Relaxed structures: amorphous SiO2/HfO2 with an oxide layer of 50% Ba and 50% Be

Each slab has the added oxide between SiO2 below and HfO2 above. Learned potentials melted, quenched and relaxed it. DFT then relaxed only its middle, for up to 12 steps.

A slab (Ba4Be4Hf24O104Si24), relaxed in r2SCAN:
160
Lattice="10.5 0 0 0 10.5 0 0 0 29" pbc="T T F"
O 3.771 7.743 5.378
O 9.585 5.311 5.482
O 9.465 2.635 5.605
O 9.933 0.17 5.656
O 1.26 6.575 5.655
O 5.697 9.625 5.659
O 1.648 9.165 5.756
O 7.476 1.032 6.019
O 9.752 8.157 6.035
O 6.062 6.858 6.149
Si 2.315 7.725 6.074
Si 10.224 6.617 6.22
Si 5.131 8.196 6.165
Si 9.016 1.282 6.373
O 4.958 1.707 6.355
Si 9.757 3.975 6.41
Si 0.182 9.459 6.372
Si 6.038 0.501 6.482
O 5.662 4.224 6.724
O 0.708 3.971 7.127
Si 4.71 3.021 7.294
O 3.136 3.356 7.322
Si 5.891 5.716 7.323
O 8.655 4.036 7.599
O 2.402 7.455 7.685
O 4.741 8.423 7.736
O 9.818 6.382 7.791
O 0.458 9.829 7.948
O 6.136 0.165 8.041
O 9.345 1.273 7.993
Si 1.774 3.389 8.192
O 4.539 5.926 8.215
O 7.151 5.95 8.312
Si 8.667 5.42 8.432
Si 3.788 7.325 8.492
O 1.317 1.88 8.623
Si 0.189 0.711 8.782
O 5.104 2.772 8.838
O 1.961 4.339 9.53
Si 6.234 10.252 9.588
O 7.464 9.229 9.829
O 9.007 5.006 9.941
O 3.525 7.607 10.022
O 10.335 0.442 10.287
O 4.86 9.727 10.278
O 6.321 1.185 10.433
Si 5.106 2.328 10.381
O 3.619 1.795 10.767
Ba 8.719 2.359 10.764
Si 4.577 8.326 11.041
Si 1.975 4.827 11.144
O 6.037 7.606 11.158
O 0.602 5.785 11.275
O 8.788 7.211 11.273
Si 7.532 8.329 11.259
O 5.669 3.47 11.357
Si 9.453 5.691 11.381
O 3.18 5.637 11.808
O 1.873 3.389 11.954
Si 2.693 1.983 12.118
Ba 0.832 8.556 12.073
O 7.703 9.39 12.403
O 1.482 0.911 12.45
O 9.039 4.624 12.451
O 3.836 8.29 12.453
O 6.271 5.653 12.811
Si 6.032 4.079 12.87
O 9.576 2.126 13.159
O 3.746 1.772 13.32
Hf 4.466 6.447 13.362
O 7.187 3.11 13.451
Si 0.331 1.249 13.607
Be 8.798 3.551 13.617
O 4.671 4.146 13.796
Ba 6.564 0.454 13.894
O 10.361 10.21 14.027
O 0.266 7.191 14.118
Be 4.028 2.877 14.323
O 5.554 7.768 14.5
O 1.16 2.008 14.796
O 3.33 6.327 14.995
O 9.255 4.026 15.137
O 8.085 9.118 15.391
Si 9.543 9.835 15.461
O 4.042 2.467 15.773
O 9.358 0.874 15.963
Hf 0.318 6.928 15.971
Hf 0.441 3.271 16.175
Hf 6.358 8.179 16.175
O 1.37 4.997 16.333
O 0.074 8.962 16.345
Ba 2.821 0.144 16.402
O 5.61 10.167 16.404
O 6.431 3.41 16.58
Hf 8.011 4.628 16.674
Hf 3.231 6.052 16.87
O 6.961 6.383 16.921
Si 4.88 3.12 16.992
Be 8.856 1.595 17.136
O 9.351 6.218 17.107
O 4.55 7.546 17.41
O 9.286 3.067 17.488
O 1.734 7.325 17.528
O 1.361 2.1 17.585
O 4.176 4.46 17.554
O 4.846 1.936 18.116
Hf 6.18 0.167 18.234
O 7.942 1.139 18.211
O 7.062 8.723 18.274
O 7.918 4.714 18.835
Hf 8.055 6.875 18.767
O 1.365 9.98 18.949
O 4.683 9.858 19.212
Hf 1.291 1.405 19.393
Hf 4.826 7.948 19.408
Hf 1.205 8.063 19.361
Hf 8.157 2.788 19.462
O 9.906 7.214 19.702
Be 4.681 2.15 19.766
O 9.91 1.869 19.945
O 6.402 6.81 19.937
O 2.977 7.205 19.88
O 3.138 1.756 19.973
O 6.34 1.836 19.973
O 1.204 3.007 21.578
O 4.71 3.006 21.572
O 8.208 3.007 21.575
O 1.209 8.258 21.588
O 4.711 8.259 21.588
O 8.213 8.261 21.589
O 1.208 0.48 21.775
O 4.709 0.479 21.774
O 8.209 0.48 21.782
O 1.21 5.732 21.776
O 4.71 5.732 21.771
O 8.21 5.734 21.776
Hf 2.959 1.596 22.058
Hf 6.459 1.595 22.06
Hf 9.958 1.598 22.064
Hf 2.961 6.849 22.069
Hf 6.46 6.85 22.068
Hf 9.96 6.85 22.07
Hf 1.209 4.261 23.162
Hf 4.709 4.259 23.156
Hf 8.207 4.259 23.16
Hf 1.209 9.514 23.171
Hf 4.708 9.513 23.171
Hf 8.209 9.512 23.174
O 2.96 2.967 23.527
O 6.458 2.965 23.529
O 9.955 2.967 23.535
O 2.959 8.22 23.542
O 6.46 8.217 23.544
O 9.962 8.219 23.545
O 2.959 0.163 23.592
O 6.456 0.16 23.596
O 9.96 0.162 23.596
O 2.961 5.408 23.589
O 6.457 5.406 23.589
O 9.959 5.407 23.59

A slab (Ba4Be4Hf24O104Si24), relaxed in r2SCAN:
160
Lattice="10.5 0 0 0 10.5 0 0 0 29" pbc="T T F"
O 0.125 0.099 5.33
O 0.422 7.996 5.388
O 2.744 9.601 5.537
O 8.546 9.056 5.634
O 8.246 1.367 5.755
Si 1.164 9.407 5.796
O 7.656 3.997 5.939
O 8.871 6.288 5.897
Si 9.131 0.048 6.037
Si 9.46 7.758 6.118
O 4.395 0.877 6.487
O 6.388 6.367 6.474
O 4.925 8.612 6.552
Si 7.792 2.586 6.744
Si 7.702 5.45 6.673
Si 3.871 9.848 6.722
O 3.899 6.18 7.194
Si 5.206 7.167 7.235
O 3.931 3.467 7.298
O 6.352 2.299 7.398
O 1.158 9.436 7.408
Si 4.771 2.083 7.53
O 9.299 10.493 7.666
O 9.624 7.905 7.753
O 8.867 2.793 7.956
Si 3.706 4.853 8.13
Si 10.282 9.322 8.214
O 7.91 5.144 8.279
O 3.472 9.816 8.31
O 2.251 5.004 8.829
O 5.641 7.363 8.8
O 4.45 1.598 9.043
Si 8.786 3.986 9.066
O 0.354 0.98 9.156
O 4.693 5.091 9.446
O 10.251 4.468 9.518
Si 3.874 0.189 9.611
O 10.243 9.038 9.82
Si 1.314 4.414 10.031
Si 5.335 6.45 10.104
Ba 8.488 0.669 10.245
O 7.947 3.387 10.32
Si 1.246 1.319 10.403
O 1.689 2.906 10.432
O 4.996 9.941 10.476
O 2.617 0.445 10.554
O 6.673 5.979 10.878
O 9.112 6.813 10.862
Si 10.002 8.143 11.128
O 4.601 7.433 11.174
O 1.532 5.337 11.344
O 0.431 0.897 11.733
Si 7.947 6.177 11.8
Si 4.929 8.947 11.792
O 0.881 7.79 11.871
Si 7.771 3.268 11.988
O 9.107 9.126 12.09
O 6.534 9.081 12.191
O 8.887 2.214 12.425
O 6.315 2.919 12.432
O 8.258 4.755 12.52
Si 1.199 6.305 12.603
Be 10.325 1.804 12.791
O 4.024 9.386 12.995
O 7.834 7.096 13.139
Si 7.825 8.725 13.057
O 10.393 5.871 13.384
O 2.349 6.637 13.654
Ba 1.619 9.806 13.736
Be 5.985 2.487 13.919
O 0.583 1.84 14.08
O 6.562 1.162 14.384
O 8.052 9.451 14.45
Be 7.888 0.618 14.674
Hf 8.981 5.333 14.689
O 5.205 3.415 14.85
O 4.406 6.002 14.984
O 6.991 5.381 15.174
Si 2.912 6.594 15.222
O 9.55 3.588 15.324
O 9.126 0.91 15.464
Si 10.248 2.104 15.463
Si 5.438 4.839 15.499
O 2.963 8.197 15.649
Ba 5.056 9.994 15.664
O 9.013 6.877 15.867
O 0.481 9.09 16.244
O 2.013 5.76 16.259
Hf 9.002 8.959 16.42
O 6.852 8.47 16.649
O 0.722 1.944 16.712
O 5.548 5.058 17.105
Hf 7.258 6.278 17.236
Hf 2.13 8.899 17.435
O 2.843 0.289 17.738
O 3.158 3.645 17.843
O 8.3 4.718 17.918
O 8.572 10.303 17.878
O 8.595 7.727 18.147
O 4.479 8.976 18.08
Hf 1.969 2.122 18.291
Hf 2.095 5.281 18.321
O 2.696 7.241 18.293
O 6.022 0.578 18.556
Hf 6.791 9.127 18.66
O 6.116 6.965 18.848
O 0.771 3.621 18.924
O 0.305 5.961 19.138
O 0.548 8.919 19.112
Ba 5.37 3.707 19.333
Hf 4.346 0.159 19.521
O 0.76 0.854 19.537
Hf 9.437 4.241 19.477
Hf 9.325 0.53 19.593
Hf 4.324 7.509 19.594
Hf 9.732 7.475 19.739
Be 1.413 9.97 19.853
O 3.326 1.915 19.959
O 8.562 2.332 19.979
O 3.353 5.646 20.004
O 2.811 9.318 20.153
O 8.38 9.265 20.193
O 8.467 5.83 20.254
O 5.536 9.131 20.275
O 4.363 0.453 21.786
O 9.615 0.454 21.797
O 4.363 3.959 21.791
O 9.614 3.956 21.798
O 4.362 7.452 21.788
O 9.615 7.451 21.797
O 1.836 0.452 21.983
O 7.087 0.454 21.987
O 1.833 3.956 21.978
O 7.088 3.954 21.988
O 1.833 7.45 21.984
O 7.087 7.454 21.99
Hf 2.952 2.205 22.265
Hf 8.205 2.204 22.278
Hf 2.953 5.704 22.27
Hf 8.205 5.706 22.281
Hf 2.951 9.202 22.267
Hf 8.203 9.204 22.28
Hf 0.37 0.452 23.378
Hf 5.613 0.452 23.372
Hf 0.371 3.953 23.379
Hf 5.617 3.954 23.375
Hf 0.368 7.451 23.382
Hf 5.612 7.453 23.376
O 4.32 2.205 23.74
O 4.319 5.712 23.749
O 4.32 9.205 23.741
O 1.518 2.206 23.795
O 6.761 2.204 23.799
O 9.575 2.204 23.752
O 1.517 5.699 23.802
O 6.761 5.702 23.803
O 9.572 5.709 23.758
O 1.518 9.2 23.801
O 6.762 9.204 23.803
O 9.576 9.205 23.751

A slab (Ba4Be4Hf24O104Si24), relaxed in r2SCAN:
160
Lattice="10.5 0 0 0 10.5 0 0 0 29" pbc="T T F"
O 7.008 1.477 5.428
O 7.602 4.289 5.461
O 7.91 9.407 5.514
O 3.692 1.853 5.629
O 3.615 4.779 5.729
O 8.846 6.849 5.687
O 2.352 7.379 5.804
O 5.194 10.15 5.832
O 0.074 8.82 6.037
O 2.514 9.981 6.131
Si 6.789 10.482 6.073
Si 7.038 2.917 6.198
Si 9.007 8.393 6.24
Si 7.943 5.652 6.334
Si 3.836 0.393 6.383
Si 3.943 3.288 6.383
Si 1.629 8.667 6.525
Si 2.973 6.073 6.552
O 6.534 6.389 6.646
O 5.534 3.272 6.739
O 1.665 5.462 7.303
O 8.116 2.613 7.364
O 2.869 3.189 7.613
O 4.109 6.675 7.558
O 8.678 5.124 7.698
O 6.96 10.434 7.694
O 8.649 8.45 7.838
O 0.127 3.354 7.917
O 3.984 0.674 7.988
Si 5.672 6.67 7.977
Si 1.584 4.051 8.081
Si 9.042 3.619 8.212
O 1.655 8.47 8.151
Si 7.398 9.168 8.614
O 6.181 8.06 8.673
O 5.913 5.393 8.945
Si 3.629 0.605 9.519
O 1.917 4.442 9.619
Si 1.772 8.707 9.743
O 8.749 3.29 9.758
O 2.326 10.234 9.907
O 3.426 2.089 10.089
O 7.844 9.691 10.065
O 4.997 0.044 10.206
O 2.822 7.691 10.53
Si 5.764 5.292 10.597
O 0.505 8.154 10.557
O 5.254 3.777 11.025
O 0.48 3.008 11.129
Be 1.358 6.997 11.138
Si 9.392 2.796 11.159
Si 1.571 4.216 11.186
O 7.265 5.422 11.164
O 4.936 6.472 11.323
Be 4.17 7.792 11.268
O 9.037 1.203 11.421
Si 4.053 2.765 11.405
Si 8.173 10.317 11.512
O 1.17 5.645 11.786
Si 5.182 10.491 11.808
O 2.861 3.639 12.055
O 4.605 9.045 12.23
O 6.745 0.155 12.262
O 8.856 3.77 12.324
O 4.492 1.439 12.374
O 8.881 9.19 12.427
Si 8.012 5.137 12.556
O 8.876 6.498 12.835
Be 0.519 0.543 13.449
O 1.607 9.969 13.449
Si 9.006 7.97 13.494
O 0.925 2.058 13.622
O 7.042 4.875 13.819
O 10.466 7.989 14.219
Ba 5.112 7.311 14.285
O 9.746 0.57 14.416
Si 1.403 8.758 14.513
O 2.507 7.621 14.604
O 7.927 8.191 14.704
Si 10.28 2.086 14.788
O 9.042 3.09 14.99
Ba 3.112 1.08 15.056
Ba 7.449 0.356 15.546
Hf 7.52 4.385 15.739
Ba 0.824 5.734 15.764
O 8.732 5.957 15.944
O 5.213 9.503 15.932
Be 8.428 7.429 16.003
O 1.219 9.574 15.958
O 0.745 2.167 16.123
O 5.91 5.674 16.188
O 6.207 2.74 16.325
O 8.821 8.255 17.291
O 8.72 3.741 17.547
Hf 0.152 9.302 17.609
O 9.494 0.698 17.737
O 4.129 0.858 17.747
O 3.788 4.215 17.699
O 3.728 7.626 17.688
Hf 10.471 2.68 17.899
O 0.999 4.349 17.865
Hf 4.97 5.98 17.903
O 0.913 7.524 17.856
Hf 5.063 9.295 17.856
Hf 5.234 2.725 18.07
O 6.846 10.086 18.367
O 6.24 7.539 18.502
O 6.178 4.568 18.716
O 1.519 9.743 19.023
O 1.512 2.233 19.168
O 6.829 2.214 19.217
Hf 8.09 7.751 19.154
Hf 8.186 0.696 19.293
Hf 7.957 4.072 19.338
Hf 2.423 4.29 19.31
Hf 2.371 7.583 19.29
Hf 2.855 0.742 19.375
O 8.772 5.964 19.63
O 3.943 5.959 19.745
O 4.024 9.482 19.744
O 4.005 2.507 19.814
O 9.333 2.488 19.784
O 9.205 9.377 19.755
O 1.467 5.942 19.854
O 2.811 0.711 21.433
O 8.061 0.693 21.433
O 2.812 4.205 21.427
O 8.061 4.194 21.427
O 2.811 7.713 21.43
O 8.061 7.697 21.431
O 0.09 0.704 21.629
O 5.34 0.702 21.626
O 0.09 4.201 21.629
O 5.34 4.202 21.623
O 0.088 7.706 21.63
O 5.34 7.705 21.625
Hf 4.225 2.452 21.912
Hf 9.476 2.451 21.914
Hf 4.228 5.953 21.908
Hf 9.478 5.95 21.914
Hf 4.224 9.454 21.915
Hf 9.474 9.453 21.917
Hf 1.561 0.706 23.02
Hf 6.81 0.697 23.017
Hf 1.566 4.204 23.015
Hf 6.813 4.196 23.013
Hf 1.563 7.707 23.017
Hf 6.811 7.697 23.016
O 5.664 2.45 23.44
O 8.105 2.445 23.385
O 0.415 2.456 23.445
O 2.859 2.46 23.389
O 8.11 5.941 23.386
O 0.421 5.956 23.44
O 2.861 5.957 23.381
O 5.668 5.95 23.437
O 5.663 9.45 23.443
O 8.105 9.442 23.391
O 0.414 9.459 23.446
O 2.856 9.458 23.39

A slab (Ba4Be4Hf24O104Si24), relaxed in r2SCAN:
160
Lattice="10.5 0 0 0 10.5 0 0 0 29" pbc="T T F"
O 0.666 5.363 5.472
O 9.705 2.914 5.554
O 2.442 7.147 5.842
O 4.953 0.424 5.913
O 10.183 0.298 5.981
O 7.594 1.298 5.992
O 0.193 8.203 6.078
O 2.316 9.972 6.079
Si 9.18 1.547 6.331
Si 10.303 4.247 6.288
O 4.221 5.457 6.32
Si 0.956 6.766 6.295
O 5.508 2.968 6.448
O 4.506 8.368 6.541
Si 0.749 9.684 6.544
Si 6.073 1.426 6.595
O 6.653 5.391 6.586
Si 3.874 9.891 6.615
O 9.153 5.271 6.747
Si 3.725 6.947 6.778
Si 5.353 4.503 6.965
O 0.578 3.699 7.609
Si 7.882 5.614 7.591
O 9.308 1.839 7.929
O 0.909 6.389 7.895
O 6.154 0.969 8.161
O 7.91 7.113 8.242
O 0.769 9.697 8.178
O 3.804 10.355 8.18
O 3.369 6.848 8.374
O 5.13 4.514 8.586
Si 10.492 2.656 8.704
O 7.689 4.542 8.812
Si 4.909 0.551 9.129
O 1.204 1.643 9.082
Si 2.011 6.292 9.08
Si 0.828 0.112 9.491
Si 6.321 4.625 9.672
O 2.223 4.843 9.764
O 4.362 1.849 9.947
Si 7.66 7.081 9.895
O 9.947 3.37 10.025
O 9.817 0.217 10.097
O 6.322 6.157 10.25
O 1.429 7.251 10.256
O 5.484 10.1 10.328
O 8.929 6.359 10.589
O 7.402 8.481 10.607
O 1.794 10.079 10.644
O 6.292 3.485 10.801
Si 4.922 2.629 11.272
Si 2.474 4.45 11.325
Si 6.637 9.689 11.385
Si 9.396 0.38 11.649
Si 10.32 3.227 11.586
O 3.957 3.932 11.561
O 7.794 0.274 11.691
O 1.414 3.339 11.79
Si 1.387 7.105 11.858
O 9.69 1.887 12.208
O 2.354 5.826 12.207
Si 9.087 5.961 12.173
Si 1.534 9.969 12.277
O 9.591 4.41 12.365
O 10.362 9.883 12.473
O 5.269 1.894 12.607
O 10.443 6.832 12.561
O 1.997 8.399 12.591
O 6.088 9.254 12.858
O 7.765 5.985 13.003
O 2.221 0.581 13.086
Ba 5.29 6.582 13.155
Ba 7.203 3.223 13.699
Si 6.622 9.496 14.463
O 7.416 0.398 14.613
O 7.402 8.126 14.812
Ba 3.624 1.438 14.921
O 3.87 7.216 15.062
O 5.331 4.906 15.194
Ba 1.21 7.277 15.161
O 5.334 9.623 15.479
O 2.475 5.018 15.59
Be 3.917 5.756 15.677
Be 3.94 8.582 15.804
O 2.577 9.434 15.789
Be 7 1.177 15.899
O 6.048 2.347 15.855
Be 7.682 7.534 16.193
O 8.098 6.242 16.917
Hf 5.619 4.092 17.002
O 7.544 0.658 17.255
O 3.804 3.095 17.261
O 4.146 5.621 17.344
O 0.479 5.899 17.321
O 0.443 0.582 17.365
O 0.434 3.387 17.4
O 7.644 3.581 17.427
O 0.359 8.576 17.386
O 7.529 8.625 17.361
O 3.988 0.439 17.507
Hf 2.218 4.616 17.523
O 4.212 8.376 17.451
Hf 2.141 9.879 17.693
Hf 9.329 4.722 17.791
Hf 5.7 9.837 17.783
Hf 9.279 9.962 17.836
Hf 3.973 1.94 18.941
Hf 0.519 2.029 18.918
Hf 7.468 2.112 18.922
O 6.011 6.031 18.913
Hf 4.215 6.996 18.902
Hf 0.58 7.23 18.926
Hf 7.575 7.192 18.932
O 2.328 6.113 18.999
O 5.836 0.808 19.157
O 2.196 0.873 19.165
O 9.206 0.892 19.196
O 5.704 3.299 19.215
O 9.285 6.08 19.276
O 2.193 8.626 19.323
O 2.258 3.371 19.355
O 9.262 3.395 19.4
O 5.834 8.577 19.39
O 9.258 8.667 19.38
O 0.514 2.224 21.043
O 4.017 2.221 21.038
O 7.516 2.225 21.038
O 0.523 7.474 21.025
O 4.017 7.473 21.036
O 7.516 7.475 21.029
O 0.522 4.749 21.227
O 4.02 4.749 21.228
O 7.52 4.752 21.226
O 0.52 10.004 21.222
O 4.021 10 21.235
O 7.518 10.002 21.229
Hf 2.27 3.633 21.522
Hf 5.77 3.635 21.517
Hf 9.269 3.637 21.523
Hf 2.269 8.886 21.514
Hf 5.77 8.887 21.519
Hf 9.27 8.889 21.508
Hf 0.519 0.969 22.623
Hf 4.02 0.972 22.624
Hf 7.52 0.973 22.622
Hf 0.522 6.226 22.611
Hf 4.021 6.22 22.619
Hf 7.521 6.225 22.614
O 2.269 2.265 22.998
O 5.767 2.266 22.993
O 9.263 2.269 23
O 2.272 5.075 23.043
O 5.771 5.073 23.042
O 9.271 5.08 23.041
O 2.264 7.518 22.989
O 5.773 7.515 22.991
O 9.271 7.52 22.979
O 2.266 10.323 23.042
O 5.772 10.323 23.05
O 9.272 10.325 23.039

A slab (Ba4Be4Hf24O104Si24), relaxed in r2SCAN:
160
Lattice="10.5 0 0 0 10.5 0 0 0 29" pbc="T T F"
O 9.567 7.525 5.294
O 6.724 8.22 5.272
O 1.742 6.793 5.75
O 4.538 7.1 5.793
Si 8.147 7.855 6.062
Si 5.357 8.448 6.211
Si 0.199 6.823 6.272
O 7.968 3.675 6.442
O 10.166 5.298 6.522
Si 3.17 6.574 6.522
O 4.016 9.436 6.553
O 6.979 1.038 6.735
O 5.403 3.307 6.722
O 3.407 5.007 6.773
O 8.493 9.266 6.844
O 7.877 6.436 6.906
Si 6.842 2.643 7.07
Si 8.683 5.002 7.128
O 6.141 8.973 7.568
Si 7.304 10.127 7.555
Si 4.506 4.257 7.689
O 0.11 7.643 7.674
O 3.148 7.397 7.926
Si 3.329 9.028 8.001
O 1.824 9.548 8.251
O 5.345 5.358 8.602
O 6.963 2.756 8.68
O 3.683 3.305 8.7
O 8.854 4.557 8.701
Si 0.592 8.653 8.838
O 7.638 0.006 9.082
O 9.391 1.949 9.328
O 4.172 9.455 9.317
O 10.077 9.801 9.321
Si 8.348 3.192 9.393
Si 9.027 0.416 9.823
O 1.003 7.627 10.004
Si 5.226 5.841 10.153
Si 3.45 3.449 10.346
O 4.343 7.138 10.44
O 1.865 3.834 10.548
O 6.713 6.077 10.766
Si 4.228 8.719 10.751
O 8.015 3.515 10.914
O 4.406 4.658 10.853
O 9.29 6.738 11.068
O 8.809 0.458 11.426
Si 0.324 7.19 11.391
O 2.892 9.073 11.54
O 3.785 2.375 11.562
O 5.569 9.113 11.553
Si 7.891 6.421 11.796
Si 1.25 4.297 11.979
O 1.079 5.901 12.022
O 10.3 3.616 12.332
Si 8.673 3.65 12.36
O 0.411 8.472 12.36
O 7.56 7.727 12.7
Si 1.785 9.384 12.699
O 8.169 5.147 12.844
Si 6.37 8.857 12.934
O 1.514 0.384 13.004
Si 8.348 0.727 12.967
Si 3.713 2.933 13.144
O 2.273 3.801 13.138
O 8.145 2.368 13.204
O 6.982 10.366 13.248
O 4.948 3.896 13.548
O 2.394 8.502 13.96
O 9.384 0.298 14.085
O 5.532 8.352 14.177
O 3.56 1.886 14.39
Be 5.804 3.75 14.805
Ba 0.907 1.951 14.948
Be 9.55 9.631 15.023
Ba 4.178 6.284 15.319
Ba 8.373 6.463 15.399
O 1.07 6.723 15.419
Si 1.596 8.247 15.351
Ba 4.954 10.475 15.469
O 6.413 4.914 15.592
O 0.459 9.358 15.596
Be 3.896 2.672 15.912
O 5.56 2.674 15.9
O 2.897 3.914 16.005
O 8.605 8.969 15.991
O 10.096 4.516 16.061
Be 0.807 5.445 16.229
O 2.812 8.51 16.407
O 3.666 1.946 17.383
Hf 6.376 3.847 17.427
O 8.149 2.706 17.597
O 5.366 7.416 17.643
O 1.27 5.378 17.742
O 0.922 0.111 17.832
O 0.87 2.787 17.835
O 7.947 5.243 17.79
Hf 9.606 9.428 17.753
O 7.772 0 17.887
O 4.574 4.808 17.916
Hf 2.717 3.767 18.03
Hf 9.675 3.956 18.003
O 4.49 9.99 18.076
Hf 2.456 9.237 18.257
O 0.588 8.104 18.413
O 8.298 8.025 18.48
Hf 6.352 8.995 18.51
O 6.025 2.394 18.977
Hf 4.367 1.224 19.265
Hf 7.891 1.406 19.318
Hf 4.644 6.368 19.297
O 2.947 7.62 19.327
Hf 0.868 1.426 19.412
Hf 1.204 6.472 19.414
Hf 7.845 6.371 19.469
O 9.628 2.569 19.646
O 2.726 2.451 19.656
O 9.781 5.444 19.698
O 9.651 10.475 19.732
O 2.768 5.154 19.82
O 6.22 0.007 19.92
O 6.271 5.123 19.851
O 2.624 10.448 19.875
O 6.205 7.683 19.978
O 0.968 1.106 21.514
O 4.48 1.107 21.511
O 7.973 1.113 21.511
O 0.977 6.355 21.506
O 4.472 6.358 21.508
O 7.972 6.36 21.506
O 0.974 3.826 21.702
O 4.473 3.828 21.698
O 7.973 3.833 21.706
O 0.971 9.078 21.703
O 4.473 9.08 21.708
O 7.972 9.083 21.702
Hf 2.723 4.944 21.989
Hf 6.222 4.947 21.988
Hf 9.725 4.945 21.989
Hf 2.722 10.192 21.994
Hf 6.223 10.198 21.996
Hf 9.722 10.198 21.995
Hf 0.972 2.359 23.097
Hf 4.474 2.361 23.093
Hf 7.973 2.36 23.097
Hf 0.972 7.606 23.092
Hf 4.472 7.607 23.095
Hf 7.971 7.61 23.09
O 2.725 1.063 23.463
O 6.227 1.066 23.471
O 9.72 1.065 23.472
O 2.724 3.506 23.519
O 6.22 3.509 23.518
O 9.724 3.508 23.52
O 2.723 6.311 23.464
O 6.222 6.315 23.463
O 9.725 6.314 23.46
O 2.719 8.754 23.522
O 6.223 8.756 23.521
O 9.721 8.755 23.519

A slab (Ba4Be4Hf24O104Si24), relaxed in r2SCAN:
160
Lattice="10.5 0 0 0 10.5 0 0 0 29" pbc="T T F"
O 8.241 4.316 5.351
O 5.349 4.508 5.483
O 0.232 5.026 5.47
O 10.277 2.437 5.872
O 2.716 5.594 5.884
O 0.695 7.567 5.941
Si 9.689 3.949 6.056
O 0.072 10.287 6.119
Si 6.854 4.629 6.166
O 8.18 1.117 6.313
Si 1.188 6.043 6.288
O 2.595 9.152 6.3
Si 3.985 4.705 6.409
O 5.634 1.477 6.532
O 3.477 3.138 6.648
Si 0.996 9.025 6.607
Si 9.772 1.103 6.671
O 6.851 6.189 6.675
O 5.046 8.304 7.112
Si 7.044 1.832 7.228
Si 4.295 1.884 7.345
O 6.988 3.467 7.317
Si 3.743 9.258 7.449
Si 5.669 6.847 7.615
O 3.729 0.395 7.662
O 9.613 4.097 7.684
O 4.532 5.652 7.66
O 0.929 5.877 7.899
O 0.747 9.041 8.218
O 9.845 1.242 8.322
O 7.288 1.22 8.724
O 4.702 2.615 8.729
Si 10.188 5.199 8.722
O 3.22 8.6 8.842
O 8.946 6.193 9.007
O 6.398 7.083 9.04
Si 8.705 1.275 9.541
Si 1.734 8.91 9.49
Si 7.533 6.242 9.77
O 6.99 4.745 9.861
O 0.471 4.547 10.015
Si 4.379 2.713 10.294
O 1.733 10.292 10.312
O 8.526 2.663 10.388
O 3.22 3.882 10.498
O 1.167 7.805 10.518
O 8.88 0.138 10.698
O 3.715 1.327 10.747
Si 7.251 3.542 10.889
O 5.807 2.838 11.047
Si 1.616 3.842 10.951
O 1.232 2.248 11.059
O 7.639 6.996 11.165
Si 2.231 0.967 11.274
Si 0.751 8.014 12.097
O 7.728 4.19 12.295
Si 9.127 10.234 12.291
O 1.636 4.467 12.445
O 9.971 7.011 12.4
O 0.095 9.503 12.361
Si 8.402 7.358 12.525
O 8.136 8.956 12.751
O 2.401 0.633 12.853
O 2.04 7.822 12.982
O 5.326 5.155 13.054
O 5.067 0.164 13.303
O 9.042 0.863 13.412
Ba 4.985 8.068 13.369
O 3.975 2.653 13.456
Si 6.863 4.963 13.494
Hf 3.322 4.547 13.592
O 7.573 6.503 13.641
Si 3.806 1.057 13.665
Ba 9.936 3.265 14.238
O 3.301 6.399 14.62
Be 2.094 7.484 14.556
O 7.448 4.146 14.752
O 0.597 7.081 15.122
O 3.543 0.763 15.284
O 2.487 4.114 15.295
O 2.52 8.861 15.409
Ba 6.67 1.249 15.46
Ba 0.051 9.788 15.603
O 5.484 5.417 15.763
O 5.191 9.1 15.803
Si 3.712 9.774 15.976
O 9.276 1.832 16.495
Hf 3.671 5.379 16.473
O 9.243 4.798 16.646
Hf 7.185 5.228 16.68
Hf 0.254 6.156 16.746
O 6.881 3.301 17.273
O 7.24 7.222 17.349
O 2.044 6.107 17.52
O 3.765 10.027 17.59
O 7.018 10.223 17.59
O 4.396 6.965 17.737
O 9.969 7.627 17.74
O 4.028 3.768 17.767
Hf 5.725 8.568 17.9
Hf 8.986 2.903 18.046
O 0.803 10.125 18.101
O 0.462 3.553 18.389
Be 0.267 8.709 18.745
Be 0.55 0.963 18.822
O 7.193 5.182 18.849
Hf 5.872 3.511 19.09
Hf 8.348 7.041 19.196
O 9.666 1.332 19.349
O 1.911 1.458 19.347
O 7.291 1.972 19.309
Hf 2.773 3.311 19.323
Be 0.479 4.745 19.339
Hf 3.095 6.738 19.312
Hf 2.705 10.03 19.282
Hf 7.942 0.014 19.352
O 1.707 8.273 19.362
O 6.983 8.604 19.548
O 9.732 5.53 19.69
O 4.293 8.69 19.704
O 9.521 8.883 19.736
O 4.48 2.103 19.756
O 1.884 5.109 19.811
O 4.491 5.085 19.828
O 3.154 3.491 21.395
O 8.403 3.485 21.395
O 3.152 6.986 21.394
O 8.402 6.989 21.394
O 3.151 10.485 21.393
O 8.402 10.487 21.395
O 0.433 3.486 21.591
O 5.681 3.486 21.592
O 0.431 6.982 21.591
O 5.681 6.988 21.59
O 0.429 10.485 21.591
O 5.682 10.487 21.591
Hf 4.569 1.736 21.875
Hf 9.818 1.736 21.877
Hf 4.567 5.237 21.878
Hf 9.818 5.234 21.878
Hf 4.567 8.738 21.877
Hf 9.817 8.733 21.877
Hf 1.905 3.486 22.981
Hf 7.155 3.486 22.981
Hf 1.905 6.983 22.981
Hf 7.153 6.987 22.98
Hf 1.904 10.484 22.978
Hf 7.155 10.486 22.982
O 3.201 1.738 23.346
O 8.449 5.237 23.349
O 0.76 1.736 23.404
O 6.009 1.736 23.406
O 8.452 1.739 23.352
O 0.758 5.234 23.407
O 3.201 5.239 23.353
O 6.008 5.238 23.405
O 0.76 8.734 23.401
O 3.202 8.736 23.351
O 6.01 8.739 23.404
O 8.453 8.736 23.353
